Relaxed structures from a DFT study of N at the Σ5 (001) twist grain boundary in fcc Cu

They can include metastable forms and reference structures, such as a clean host or a free molecule. Learned potentials proposed many of the starting structures, and made any amorphous part.

A periodic cell (Cu150N), relaxed in r2SCAN with the first 20 atoms held:
151
Lattice="5.6536 5.6536 0 -5.6536 5.6536 0 -2.8221 -0.5261 27.4167" pbc="T T T"
Cu 0.778 2.521 0.184
Cu -0.217 4.824 0.183
Cu -3.695 6.005 0.18
Cu 1.959 6.004 0.18
Cu -1.391 6.999 0.187
Cu 4.263 6.999 0.187
Cu 0.778 8.175 0.184
Cu -0.217 10.479 0.183
Cu -1.39 2.632 25.441
Cu -3.695 3.625 25.447
Cu -5.87 4.803 25.442
Cu -0.216 4.804 25.442
Cu -4.876 7.107 25.445
Cu 0.778 7.106 25.445
Cu -1.39 8.286 25.441
Cu -3.695 9.279 25.447
Cu -2.543 0.307 25.665
Cu -2.543 5.96 25.665
Cu -5.37 3.142 27.379
Cu 0.284 3.142 27.379
Cu -0.872 3.127 1.916
Cu -4.213 4.238 1.915
Cu 1.442 4.238 1.914
Cu -1.986 5.354 1.919
Cu 3.668 5.353 1.917
Cu -3.097 7.663 1.915
Cu 2.556 7.664 1.915
Cu -0.87 8.779 1.918
Cu 0.287 0.854 1.979
Cu 0.287 6.508 1.98
Cu -1.414 1.43 3.714
Cu 0.854 2.567 3.713
Cu -2.539 3.69 3.727
Cu 3.115 3.69 3.726
Cu -0.277 4.81 3.714
Cu -3.66 5.951 3.715
Cu 1.993 5.951 3.716
Cu -1.415 7.083 3.718
Cu 0.855 8.22 3.714
Cu -0.277 10.466 3.716
Cu 0.292 0.871 5.495
Cu -0.838 3.131 5.504
Cu -4.232 4.265 5.504
Cu 1.422 4.265 5.505
Cu -1.967 5.392 5.505
Cu 3.686 5.394 5.503
Cu 0.291 6.523 5.494
Cu -3.102 7.656 5.505
Cu 2.552 7.655 5.504
Cu -0.838 8.786 5.505
Cu -1.4 1.441 7.286
Cu 0.858 2.576 7.287
Cu -2.528 3.703 7.289
Cu -0.268 4.837 7.294
Cu -3.664 5.966 7.286
Cu 1.989 5.968 7.287
Cu -1.401 7.096 7.289
Cu 0.859 8.229 7.283
Cu -2.53 9.362 7.286
Cu -0.27 10.494 7.296
Cu -3.098 2.013 9.068
Cu -0.838 3.139 9.079
Cu -4.214 4.271 9.074
Cu 1.436 4.285 9.077
Cu -1.968 5.404 9.074
Cu 3.681 5.414 9.079
Cu -5.354 6.543 9.076
Cu 0.297 6.55 9.075
Cu -3.091 7.673 9.063
Cu -0.829 8.804 9.075
Cu 0.888 2.585 10.836
Cu -5.904 4.857 10.831
Cu -0.271 4.853 10.819
Cu -1.423 1.461 10.874
Cu -2.54 3.678 10.895
Cu -3.637 5.987 10.858
Cu 1.99 6.015 10.894
Cu -1.411 7.131 10.864
Cu 0.885 8.237 10.876
Cu -2.527 9.369 10.868
Cu -0.83 3.179 12.639
Cu -4.232 4.341 12.639
Cu 1.409 4.427 12.632
Cu -1.94 5.349 12.62
Cu 3.73 5.376 12.615
Cu -5.39 6.512 12.615
Cu 0.191 6.562 12.639
Cu -0.754 8.853 12.632
Cu -2.968 7.635 12.775
Cu -3.132 2.003 12.862
N 0.929 2.636 13.39
Cu -5.958 4.783 14.59
Cu -0.342 4.885 14.624
Cu -1.504 2.472 14.839
Cu 2.014 3.622 14.822
Cu -3.646 3.651 14.816
Cu -2.623 5.93 14.814
Cu 3.027 5.917 14.8
Cu 0.888 7.116 14.819
Cu -1.405 8.099 14.791
Cu -4.839 7.047 14.906
Cu -1.979 9.874 16.534
Cu -0.882 0.798 16.575
Cu -3.13 1.966 16.622
Cu 0.243 3.125 16.583
Cu -1.975 4.242 16.56
Cu -4.289 5.34 16.569
Cu 1.375 5.342 16.552
Cu -0.847 6.473 16.562
Cu -3.111 7.615 16.614
Cu 0.257 8.773 16.557
Cu -1.426 2.538 18.359
Cu -3.694 3.674 18.359
Cu 1.967 3.671 18.353
Cu -5.96 4.788 18.368
Cu -0.295 4.8 18.368
Cu -2.558 5.923 18.355
Cu 3.091 5.916 18.357
Cu -4.831 7.056 18.351
Cu 0.83 7.059 18.356
Cu -1.416 8.191 18.355
Cu -0.862 0.849 20.136
Cu -3.123 1.976 20.132
Cu 0.273 3.106 20.145
Cu -1.989 4.239 20.139
Cu -4.254 5.371 20.134
Cu 1.402 5.367 20.14
Cu -0.86 6.503 20.138
Cu -3.123 7.631 20.127
Cu -1.99 9.888 20.14
Cu -5.38 3.105 20.152
Cu -2.552 0.288 21.909
Cu -1.429 2.549 21.921
Cu -3.674 3.68 21.92
Cu -5.944 4.819 21.919
Cu -0.291 4.818 21.922
Cu -2.554 5.943 21.909
Cu -4.812 7.065 21.921
Cu 0.841 7.063 21.922
Cu -1.43 8.201 21.921
Cu -3.675 9.332 21.922
Cu -3.104 1.966 23.715
Cu -5.373 3.122 23.651
Cu 0.28 3.122 23.653
Cu -1.994 4.278 23.715
Cu -4.219 5.393 23.716
Cu 1.436 5.392 23.716
Cu -6.53 6.504 23.714
Cu -0.877 6.503 23.714
Cu -3.104 7.619 23.717
Cu -1.992 9.931 23.713

A periodic cell (Cu149N), relaxed in r2SCAN with the first 20 atoms held:
150
Lattice="5.6536 5.6536 0 -5.6536 5.6536 0 -2.8221 -0.5261 27.4167" pbc="T T T"
Cu 0.778 2.521 0.184
Cu -0.217 4.824 0.183
Cu -3.695 6.005 0.18
Cu 1.959 6.004 0.18
Cu -1.391 6.999 0.187
Cu 4.263 6.999 0.187
Cu 0.778 8.175 0.184
Cu -0.217 10.479 0.183
Cu -1.39 2.632 25.441
Cu -3.695 3.625 25.447
Cu -5.87 4.803 25.442
Cu -0.216 4.804 25.442
Cu -4.876 7.107 25.445
Cu 0.778 7.106 25.445
Cu -1.39 8.286 25.441
Cu -3.695 9.279 25.447
Cu -2.543 0.307 25.665
Cu -2.543 5.96 25.665
Cu -5.37 3.142 27.379
Cu 0.284 3.142 27.379
Cu -0.894 3.107 1.922
Cu -4.238 4.22 1.925
Cu 1.417 4.218 1.925
Cu -2.01 5.334 1.921
Cu 3.644 5.334 1.922
Cu -3.122 7.643 1.927
Cu 2.532 7.643 1.927
Cu -0.895 8.761 1.922
Cu 0.263 0.835 1.987
Cu 0.263 6.489 1.986
Cu -1.461 1.391 3.729
Cu 0.807 2.53 3.73
Cu -2.587 3.652 3.739
Cu 3.069 3.651 3.741
Cu -0.326 4.777 3.728
Cu -3.708 5.913 3.733
Cu 1.946 5.913 3.733
Cu -1.461 7.044 3.728
Cu 0.805 8.184 3.73
Cu -0.326 10.428 3.731
Cu 0.223 0.814 5.516
Cu -0.91 3.076 5.522
Cu -4.302 4.209 5.527
Cu 1.352 4.209 5.525
Cu -2.04 5.338 5.526
Cu 3.616 5.336 5.526
Cu 0.219 6.469 5.518
Cu -3.17 7.6 5.527
Cu 2.48 7.6 5.525
Cu -0.909 8.728 5.531
Cu -1.494 1.367 7.308
Cu 0.765 2.5 7.308
Cu -2.623 3.633 7.318
Cu -0.362 4.76 7.319
Cu -3.759 5.895 7.319
Cu 1.895 5.893 7.314
Cu -1.497 7.019 7.321
Cu 0.768 8.155 7.32
Cu -2.626 9.29 7.32
Cu -0.362 10.419 7.325
Cu -0.946 3.044 9.108
Cu -4.329 4.193 9.113
Cu 1.307 4.176 9.116
Cu -2.081 5.316 9.113
Cu 3.566 5.329 9.112
Cu 0.187 6.445 9.103
Cu -5.476 6.465 9.115
Cu -3.225 7.582 9.103
Cu 2.455 7.575 9.104
Cu -0.952 8.705 9.104
Cu -6.062 4.765 10.844
Cu -2.644 3.577 10.915
Cu -0.408 4.724 10.876
Cu -3.779 5.911 10.912
Cu 1.864 5.873 10.909
Cu -1.542 7.012 10.898
Cu 0.756 8.124 10.875
Cu -2.682 9.242 10.893
Cu -1.553 1.374 10.969
Cu 0.696 2.47 10.967
Cu -4.406 4.206 12.601
Cu 1.223 4.184 12.631
Cu -2.087 5.27 12.608
Cu -0.907 8.741 12.604
Cu 3.537 5.208 12.684
Cu -5.543 6.405 12.678
Cu 0.112 6.451 12.663
Cu -3.287 1.866 12.778
Cu -3.177 7.616 12.843
Cu -1.006 2.952 13.039
N -1.841 4.279 14.293
Cu -5.904 4.839 14.596
Cu 2.256 3.801 14.723
Cu -0.05 4.821 14.688
Cu -3.561 3.584 14.756
Cu -2.563 6.071 14.818
Cu 3.268 6.224 14.784
Cu 0.949 7.115 14.811
Cu -4.785 7.286 14.754
Cu -1.316 8.177 14.828
Cu -0.75 0.953 16.537
Cu -1.875 4.255 16.474
Cu -4.227 5.43 16.498
Cu 1.541 5.423 16.524
Cu 0.367 8.827 16.526
Cu -1.84 10.006 16.537
Cu -3.033 2.029 16.626
Cu 0.395 3.204 16.563
Cu -0.757 6.523 16.565
Cu -3.047 7.723 16.559
Cu -2.458 0.34 18.346
Cu -1.333 2.615 18.332
Cu -3.603 3.745 18.317
Cu 2.067 3.748 18.344
Cu -5.855 4.859 18.346
Cu -0.218 4.854 18.328
Cu -2.49 5.974 18.297
Cu -4.74 7.126 18.331
Cu 0.907 7.111 18.344
Cu -1.34 8.254 18.32
Cu -0.791 0.902 20.125
Cu -3.058 2.032 20.115
Cu -5.312 3.152 20.124
Cu 0.342 3.158 20.134
Cu -1.926 4.292 20.118
Cu -4.184 5.42 20.121
Cu 1.465 5.419 20.12
Cu -0.805 6.548 20.111
Cu -3.055 7.675 20.106
Cu -1.916 9.94 20.123
Cu -2.508 0.322 21.898
Cu -1.386 2.585 21.906
Cu -3.63 3.716 21.908
Cu -5.897 4.849 21.911
Cu -0.246 4.853 21.907
Cu -2.508 5.976 21.9
Cu -4.765 7.098 21.91
Cu 0.884 7.098 21.907
Cu -1.385 8.235 21.905
Cu -3.627 9.367 21.908
Cu -5.35 3.138 23.646
Cu 0.303 3.141 23.645
Cu -3.081 1.985 23.706
Cu -1.97 4.294 23.709
Cu -4.195 5.41 23.714
Cu 1.458 5.41 23.711
Cu -6.506 6.522 23.701
Cu -0.854 6.521 23.705
Cu -3.081 7.639 23.707
Cu -1.97 9.949 23.71

A periodic cell (Cu150N), relaxed in r2SCAN with the first 20 atoms held:
151
Lattice="5.6536 5.6536 0 -5.6536 5.6536 0 -2.8221 -0.5261 27.4167" pbc="T T T"
Cu 0.778 2.521 0.184
Cu -0.217 4.824 0.183
Cu -3.695 6.005 0.18
Cu 1.959 6.004 0.18
Cu -1.391 6.999 0.187
Cu 4.263 6.999 0.187
Cu 0.778 8.175 0.184
Cu -0.217 10.479 0.183
Cu -1.39 2.632 25.441
Cu -3.695 3.625 25.447
Cu -5.87 4.803 25.442
Cu -0.216 4.804 25.442
Cu -4.876 7.107 25.445
Cu 0.778 7.106 25.445
Cu -1.39 8.286 25.441
Cu -3.695 9.279 25.447
Cu -2.543 0.307 25.665
Cu -2.543 5.96 25.665
Cu -5.37 3.142 27.379
Cu 0.284 3.142 27.379
Cu -0.879 3.127 1.916
Cu -4.219 4.237 1.915
Cu 1.433 4.238 1.916
Cu -1.993 5.353 1.918
Cu 3.66 5.353 1.916
Cu -3.104 7.663 1.916
Cu 2.549 7.663 1.917
Cu -0.877 8.78 1.916
Cu 0.28 0.855 1.979
Cu 0.28 6.508 1.98
Cu -1.429 1.429 3.715
Cu 0.84 2.567 3.715
Cu -2.552 3.689 3.727
Cu 3.1 3.69 3.725
Cu -0.291 4.812 3.717
Cu -3.675 5.951 3.717
Cu 1.979 5.95 3.717
Cu -1.428 7.084 3.715
Cu 0.841 8.221 3.716
Cu -0.292 10.466 3.715
Cu 0.269 0.869 5.496
Cu -0.859 3.13 5.505
Cu -4.253 4.266 5.505
Cu 1.402 4.266 5.505
Cu -1.988 5.394 5.503
Cu 3.665 5.393 5.506
Cu 0.272 6.524 5.495
Cu -3.123 7.657 5.503
Cu 2.532 7.655 5.506
Cu -0.86 8.787 5.504
Cu -1.43 1.441 7.29
Cu 0.831 2.575 7.285
Cu -2.556 3.707 7.285
Cu 3.096 3.708 7.292
Cu -0.297 4.837 7.292
Cu -3.691 5.968 7.284
Cu 1.96 5.968 7.289
Cu -1.428 7.095 7.284
Cu 0.831 8.23 7.285
Cu -0.296 10.491 7.298
Cu -0.869 3.138 9.074
Cu -4.248 4.278 9.075
Cu 1.395 4.276 9.073
Cu -1.999 5.409 9.076
Cu 3.649 5.413 9.08
Cu -5.386 6.547 9.073
Cu 0.26 6.551 9.074
Cu -3.125 7.667 9.062
Cu 2.516 7.678 9.065
Cu -0.862 8.796 9.077
Cu -0.306 4.848 10.817
Cu -5.939 4.856 10.817
Cu -1.462 1.478 10.865
Cu 0.85 2.572 10.877
Cu -2.573 3.697 10.878
Cu -3.676 5.995 10.872
Cu 1.942 6.015 10.864
Cu -1.455 7.126 10.882
Cu 0.843 8.249 10.901
Cu -2.586 9.346 10.851
Cu 3.649 5.428 12.53
Cu -0.819 3.166 12.623
Cu 1.326 4.345 12.603
Cu -4.24 4.371 12.646
Cu -1.946 5.352 12.62
Cu -5.45 6.54 12.622
Cu 0.195 6.552 12.639
Cu -0.819 8.848 12.61
Cu -3.134 2.035 12.846
Cu -3.173 7.583 12.816
N -1.913 9.827 14.038
Cu -0.308 4.811 14.579
Cu -5.81 4.829 14.664
Cu -1.411 2.47 14.797
Cu -3.587 3.617 14.804
Cu 1.989 3.629 14.805
Cu -2.637 5.908 14.801
Cu 3.082 5.95 14.821
Cu -4.774 7.111 14.821
Cu 0.901 7.09 14.823
Cu -1.42 8.042 14.803
Cu 0.281 3.131 16.541
Cu -0.841 6.452 16.543
Cu -0.819 0.825 16.578
Cu -3.083 1.956 16.603
Cu -1.947 4.229 16.558
Cu -4.244 5.337 16.571
Cu 1.398 5.348 16.562
Cu -3.102 7.61 16.617
Cu 0.293 8.754 16.566
Cu -1.949 9.88 16.602
Cu -1.391 2.542 18.358
Cu -3.661 3.662 18.356
Cu 1.981 3.67 18.355
Cu -5.922 4.793 18.367
Cu -0.275 4.798 18.365
Cu -2.535 5.916 18.357
Cu 3.119 5.922 18.355
Cu -4.801 7.062 18.357
Cu 0.848 7.053 18.351
Cu -1.395 8.182 18.356
Cu -0.84 0.848 20.139
Cu -3.103 1.973 20.129
Cu -5.361 3.103 20.15
Cu 0.294 3.107 20.149
Cu -1.97 4.235 20.143
Cu -4.233 5.366 20.136
Cu 1.421 5.369 20.14
Cu -0.844 6.5 20.139
Cu -3.104 7.629 20.133
Cu -1.971 9.889 20.139
Cu -2.539 0.288 21.91
Cu -1.417 2.547 21.922
Cu -3.661 3.678 21.921
Cu -5.932 4.817 21.92
Cu -0.277 4.817 21.922
Cu -2.54 5.941 21.912
Cu -4.798 7.064 21.922
Cu 0.854 7.063 21.922
Cu -1.417 8.201 21.921
Cu -3.66 9.333 21.923
Cu -3.098 1.966 23.715
Cu -5.368 3.121 23.652
Cu 0.286 3.121 23.651
Cu -1.986 4.277 23.716
Cu -4.212 5.392 23.715
Cu 1.443 5.392 23.717
Cu -6.524 6.503 23.714
Cu -0.87 6.504 23.713
Cu -3.097 7.62 23.717
Cu -1.986 9.931 23.714

A periodic cell (Cu150N), relaxed in r2SCAN with the first 20 atoms held:
151
Lattice="5.6536 5.6536 0 -5.6536 5.6536 0 -2.8221 -0.5261 27.4167" pbc="T T T"
Cu 0.778 2.521 0.184
Cu -0.217 4.824 0.183
Cu -3.695 6.005 0.18
Cu 1.959 6.004 0.18
Cu -1.391 6.999 0.187
Cu 4.263 6.999 0.187
Cu 0.778 8.175 0.184
Cu -0.217 10.479 0.183
Cu -1.39 2.632 25.441
Cu -3.695 3.625 25.447
Cu -5.87 4.803 25.442
Cu -0.216 4.804 25.442
Cu -4.876 7.107 25.445
Cu 0.778 7.106 25.445
Cu -1.39 8.286 25.441
Cu -3.695 9.279 25.447
Cu -2.543 0.307 25.665
Cu -2.543 5.96 25.665
Cu -5.37 3.142 27.379
Cu 0.284 3.142 27.379
Cu -0.867 3.123 1.918
Cu -4.208 4.233 1.914
Cu 1.444 4.233 1.914
Cu -1.981 5.349 1.917
Cu 3.672 5.348 1.916
Cu -3.094 7.659 1.917
Cu 2.559 7.659 1.917
Cu -0.867 8.775 1.918
Cu 0.291 0.85 1.979
Cu 0.29 6.504 1.98
Cu -1.408 1.421 3.715
Cu 0.862 2.559 3.716
Cu -2.532 3.682 3.725
Cu 3.123 3.682 3.726
Cu -0.27 4.804 3.717
Cu -3.653 5.942 3.717
Cu 2.001 5.942 3.715
Cu -1.408 7.074 3.718
Cu 0.862 8.213 3.716
Cu -0.269 10.458 3.714
Cu 0.301 0.859 5.495
Cu -0.828 3.119 5.506
Cu -4.221 4.254 5.507
Cu 1.433 4.253 5.506
Cu -1.958 5.38 5.506
Cu 3.698 5.382 5.504
Cu 0.304 6.511 5.493
Cu -3.092 7.643 5.506
Cu 2.563 7.644 5.503
Cu -0.827 8.774 5.504
Cu -1.385 1.425 7.29
Cu 0.874 2.56 7.289
Cu -2.518 3.69 7.288
Cu -0.255 4.823 7.294
Cu -3.652 5.955 7.29
Cu 2.004 5.953 7.285
Cu -1.384 7.078 7.282
Cu 0.872 8.212 7.286
Cu -2.514 9.345 7.285
Cu -0.255 10.476 7.298
Cu -3.081 1.995 9.063
Cu -0.817 3.126 9.072
Cu -4.203 4.257 9.074
Cu 1.458 4.263 9.072
Cu -1.956 5.394 9.074
Cu 3.703 5.385 9.077
Cu -5.335 6.53 9.081
Cu 0.315 6.523 9.077
Cu -3.069 7.662 9.064
Cu -0.815 8.77 9.077
Cu -5.895 4.812 10.821
Cu -0.248 4.828 10.813
Cu -1.404 1.456 10.852
Cu 0.921 2.582 10.861
Cu -2.523 3.675 10.876
Cu -3.62 5.99 10.865
Cu 2.031 5.976 10.883
Cu -1.399 7.097 10.88
Cu 0.901 8.2 10.874
Cu -2.498 9.334 10.903
Cu -5.325 6.536 12.533
Cu -0.752 3.202 12.601
Cu -4.211 4.326 12.621
Cu 1.455 4.325 12.634
Cu -1.933 5.345 12.623
Cu 3.751 5.339 12.618
Cu 0.257 6.463 12.619
Cu -0.722 8.759 12.651
Cu -3.173 2.045 12.815
Cu -3.064 7.661 12.848
N -0.928 0.788 14.04
Cu -0.294 4.841 14.578
Cu -5.924 4.687 14.663
Cu -1.477 2.542 14.799
Cu 1.984 3.638 14.825
Cu -3.645 3.654 14.82
Cu -2.634 5.947 14.795
Cu 2.934 5.958 14.804
Cu -4.807 7.107 14.823
Cu 0.796 7.176 14.797
Cu -1.495 8.128 14.809
Cu -1.974 4.255 16.541
Cu 1.343 5.378 16.542
Cu -0.88 0.83 16.601
Cu -3.149 1.984 16.616
Cu 0.242 3.138 16.562
Cu -4.281 5.355 16.576
Cu -0.877 6.485 16.558
Cu -3.15 7.621 16.605
Cu 0.229 8.782 16.571
Cu -2.008 9.898 16.568
Cu -1.436 2.556 18.354
Cu -3.7 3.683 18.357
Cu 1.945 3.688 18.352
Cu -5.966 4.808 18.369
Cu -0.307 4.813 18.364
Cu -2.565 5.931 18.357
Cu 3.073 5.933 18.353
Cu -4.838 7.073 18.356
Cu 0.808 7.073 18.358
Cu -1.444 8.2 18.356
Cu -0.873 0.86 20.138
Cu -3.133 1.987 20.133
Cu -5.394 3.119 20.146
Cu 0.263 3.118 20.15
Cu -1.997 4.245 20.138
Cu -4.26 5.378 20.139
Cu 1.392 5.38 20.139
Cu -0.872 6.512 20.143
Cu -3.135 7.641 20.129
Cu -2.003 9.9 20.141
Cu -2.56 0.296 21.912
Cu -1.436 2.555 21.922
Cu -3.681 3.686 21.92
Cu -5.952 4.826 21.92
Cu -0.298 4.826 21.922
Cu -2.56 5.95 21.91
Cu -4.82 7.071 21.921
Cu 0.834 7.072 21.922
Cu -1.436 8.208 21.922
Cu -3.681 9.34 21.922
Cu -3.108 1.969 23.717
Cu -5.377 3.125 23.651
Cu 0.276 3.124 23.653
Cu -1.997 4.282 23.713
Cu -4.223 5.396 23.715
Cu 1.43 5.396 23.714
Cu -6.534 6.508 23.715
Cu -0.881 6.508 23.717
Cu -3.108 7.624 23.714
Cu -1.996 9.935 23.715

A periodic cell (Cu150N), relaxed in r2SCAN with the first 20 atoms held:
151
Lattice="5.6536 5.6536 0 -5.6536 5.6536 0 -2.8221 -0.5261 27.4167" pbc="T T T"
Cu 0.778 2.521 0.184
Cu -0.217 4.824 0.183
Cu -3.695 6.005 0.18
Cu 1.959 6.004 0.18
Cu -1.391 6.999 0.187
Cu 4.263 6.999 0.187
Cu 0.778 8.175 0.184
Cu -0.217 10.479 0.183
Cu -1.39 2.632 25.441
Cu -3.695 3.625 25.447
Cu -5.87 4.803 25.442
Cu -0.216 4.804 25.442
Cu -4.876 7.107 25.445
Cu 0.778 7.106 25.445
Cu -1.39 8.286 25.441
Cu -3.695 9.279 25.447
Cu -2.543 0.307 25.665
Cu -2.543 5.96 25.665
Cu -5.37 3.142 27.379
Cu 0.284 3.142 27.379
Cu -0.871 3.116 1.919
Cu -4.215 4.229 1.917
Cu 1.441 4.228 1.914
Cu -1.987 5.343 1.915
Cu 3.667 5.343 1.918
Cu -3.1 7.653 1.918
Cu 2.554 7.654 1.917
Cu -0.872 8.769 1.917
Cu 0.286 0.844 1.979
Cu 0.285 6.498 1.979
Cu -1.418 1.41 3.717
Cu 0.853 2.546 3.716
Cu -2.542 3.669 3.726
Cu 3.113 3.67 3.726
Cu -0.279 4.794 3.716
Cu -3.663 5.931 3.717
Cu 1.99 5.932 3.717
Cu -1.418 7.063 3.716
Cu 0.851 8.201 3.717
Cu -0.28 10.447 3.717
Cu 0.29 0.842 5.493
Cu -0.843 3.104 5.505
Cu -4.235 4.234 5.509
Cu 1.419 4.235 5.503
Cu -1.973 5.364 5.503
Cu 3.68 5.366 5.51
Cu 0.287 6.496 5.494
Cu -3.103 7.627 5.511
Cu 2.547 7.627 5.508
Cu -0.844 8.757 5.507
Cu -1.399 1.413 7.284
Cu 0.859 2.536 7.292
Cu -2.535 3.673 7.292
Cu -0.276 4.792 7.289
Cu -3.668 5.924 7.29
Cu 1.981 5.926 7.292
Cu -1.407 7.052 7.294
Cu 0.849 8.191 7.29
Cu -2.539 9.325 7.293
Cu -0.276 10.457 7.294
Cu 2.557 7.638 9.044
Cu -0.828 3.103 9.098
Cu -4.244 4.233 9.089
Cu 1.418 4.225 9.09
Cu -1.971 5.345 9.095
Cu 3.689 5.383 9.078
Cu -5.354 6.497 9.072
Cu 0.281 6.477 9.055
Cu -3.093 7.612 9.074
Cu -0.848 8.762 9.072
Cu -5.939 4.82 10.823
Cu 2.083 5.977 10.815
Cu -1.377 1.485 10.916
Cu 0.912 2.475 10.857
Cu -2.591 3.626 10.853
Cu -3.619 5.921 10.923
Cu -1.457 7.1 10.853
Cu 0.85 8.19 10.904
Cu -2.581 9.328 10.903
Cu -0.32 4.667 10.987
N 0.316 6.406 11.611
Cu -4.313 4.266 12.635
Cu 3.733 5.38 12.626
Cu -5.385 6.437 12.634
Cu -0.868 8.886 12.652
Cu -3.137 7.661 12.847
Cu -3.025 2.023 12.873
Cu 0.244 3.172 13.052
Cu -1.935 4.267 13.067
Cu 1.329 5.408 13.071
Cu -0.908 6.487 13.143
Cu -5.94 4.828 14.604
Cu 2.016 3.724 14.732
Cu -1.416 2.513 14.774
Cu -3.647 3.659 14.827
Cu -2.629 5.957 14.767
Cu 3.061 6.001 14.818
Cu -4.785 7.135 14.824
Cu 0.835 7.15 14.797
Cu -1.476 8.194 14.844
Cu -0.299 4.816 14.86
Cu -0.849 0.849 16.548
Cu -1.977 9.93 16.549
Cu -3.118 2.002 16.601
Cu 0.272 3.128 16.582
Cu -1.996 4.263 16.584
Cu -4.272 5.389 16.55
Cu 1.406 5.393 16.579
Cu -0.867 6.528 16.578
Cu -3.132 7.664 16.599
Cu 0.261 8.812 16.551
Cu -0.292 4.829 18.35
Cu -1.419 2.562 18.356
Cu -3.693 3.702 18.355
Cu 1.97 3.702 18.357
Cu -5.946 4.829 18.359
Cu -2.56 5.958 18.351
Cu 3.107 5.957 18.354
Cu -4.823 7.082 18.358
Cu 0.832 7.097 18.351
Cu -1.42 8.231 18.351
Cu -0.857 0.872 20.14
Cu -3.121 2.002 20.132
Cu -5.38 3.132 20.147
Cu 0.275 3.133 20.143
Cu -1.984 4.263 20.131
Cu -4.247 5.391 20.138
Cu 1.405 5.395 20.134
Cu -0.857 6.526 20.132
Cu -3.118 7.655 20.129
Cu -1.986 9.917 20.137
Cu -2.552 0.304 21.911
Cu -1.426 2.567 21.919
Cu -3.671 3.697 21.92
Cu -5.942 4.835 21.921
Cu -0.288 4.835 21.919
Cu -2.549 5.959 21.909
Cu -4.809 7.083 21.919
Cu 0.843 7.081 21.921
Cu -1.427 8.218 21.921
Cu -3.673 9.35 21.919
Cu -3.103 1.975 23.715
Cu -5.372 3.131 23.652
Cu 0.282 3.13 23.651
Cu -1.991 4.286 23.714
Cu -4.217 5.402 23.715
Cu 1.435 5.401 23.715
Cu -6.529 6.513 23.713
Cu -0.876 6.513 23.714
Cu -3.103 7.628 23.714
Cu -1.992 9.94 23.714
